Relaxed point defects in ZnNiO2 (R-3m)

Each is one defect in a periodic cell, named by the atoms that it adds and removes. Nearby atoms may have rearranged, and its site needn't be the most stable one. Unless it was free, the lattice is the bulk crystal's, which may come from another functional.

One O vacancy (Ni24O47Zn24), relaxed in r2SCAN+U:
95
Lattice="0 10.3611 0 -8.9729 -5.1805 0 -20.9369 -13.8148 9.7556" pbc="T T T"
Zn -7.481 -2.589 0.003
Zn -8.973 -0.003 0.002
Zn -5.982 0.002 0.001
Zn -2.992 -0.003 0.003
Zn -7.474 2.59 0.001
Zn -4.49 2.591 -0.001
Zn -1.492 2.592 0.001
Zn -5.981 5.178 0.003
Zn -4.483 7.771 0.002
Zn -1.499 7.771 0.001
O -8.973 -1.747 1.25
O -5.979 -1.728 1.239
O -2.974 -1.717 1.25
O -10.466 0.861 1.239
O -7.48 0.862 1.239
O -4.487 0.867 1.239
O -5.999 3.464 1.249
O -2.994 3.453 1.237
O -4.486 6.047 1.239
O -10.458 -4.323 1.253
O -7.488 -4.323 1.253
O -8.973 3.466 1.251
Ni -13.455 -6.042 2.442
Ni -11.967 -3.451 2.439
Ni -5.979 -3.452 2.44
Ni -13.464 -0.862 2.441
Ni -10.468 -0.869 2.441
Ni -7.479 -0.869 2.442
Ni -11.96 1.73 2.441
Ni -8.973 1.723 2.439
Ni -5.986 1.73 2.442
Ni -10.422 -6.018 2.46
Ni -8.973 -3.507 2.461
Ni -7.523 4.343 2.46
O -16.457 -7.78 3.637
O -13.459 -7.77 3.64
O -14.955 -5.18 3.644
O -11.953 -5.181 3.637
O -16.455 -2.58 3.637
O -13.46 -2.59 3.64
O -10.462 -2.6 3.637
O -14.966 -0.001 3.637
O -11.964 0 3.643
O -8.973 -0.001 3.64
O -10.464 2.601 3.637
Zn -16.537 -9.547 4.805
Zn -10.382 -4.367 4.805
Zn -17.946 -1.627 4.803
Zn -17.946 -6.902 4.882
Zn -14.962 -6.918 4.882
Zn -11.969 -6.91 4.881
Zn -19.436 -4.306 4.882
Zn -16.456 -4.306 4.883
Zn -13.447 -4.317 4.883
Zn -14.95 -1.73 4.882
Zn -11.957 -1.737 4.882
Zn -13.472 0.863 4.882
O -19.444 -11.225 6.119
O -20.923 -8.641 6.102
O -17.946 -8.632 6.12
O -14.97 -8.643 6.102
O -19.44 -6.042 6.115
O -16.451 -6.043 6.116
O -13.46 -6.046 6.115
O -20.939 -3.454 6.114
O -14.953 -3.454 6.117
O -17.946 -3.437 6.101
O -16.45 -0.866 6.12
O -13.459 -0.866 6.115
Ni -22.438 -12.954 7.312
Ni -23.927 -10.362 7.317
Ni -20.934 -10.357 7.31
Ni -17.947 -10.362 7.322
Ni -22.427 -7.773 7.314
Ni -19.443 -7.774 7.312
Ni -16.448 -7.776 7.312
Ni -23.932 -5.178 7.31
Ni -20.937 -5.181 7.314
Ni -17.945 -5.175 7.312
Ni -19.436 -2.589 7.309
Ni -16.456 -2.59 7.312
O -25.424 -14.681 8.522
O -26.917 -12.087 8.519
O -23.923 -12.091 8.523
O -20.937 -12.088 8.518
O -25.424 -9.499 8.519
O -22.43 -9.496 8.519
O -19.443 -9.497 8.522
O -26.923 -6.909 8.526
O -23.93 -6.907 8.519
O -20.937 -6.903 8.523
O -22.433 -4.317 8.519
O -19.44 -4.317 8.519
Zn -20.937 -3.453 9.738
Zn -23.928 -8.633 9.754
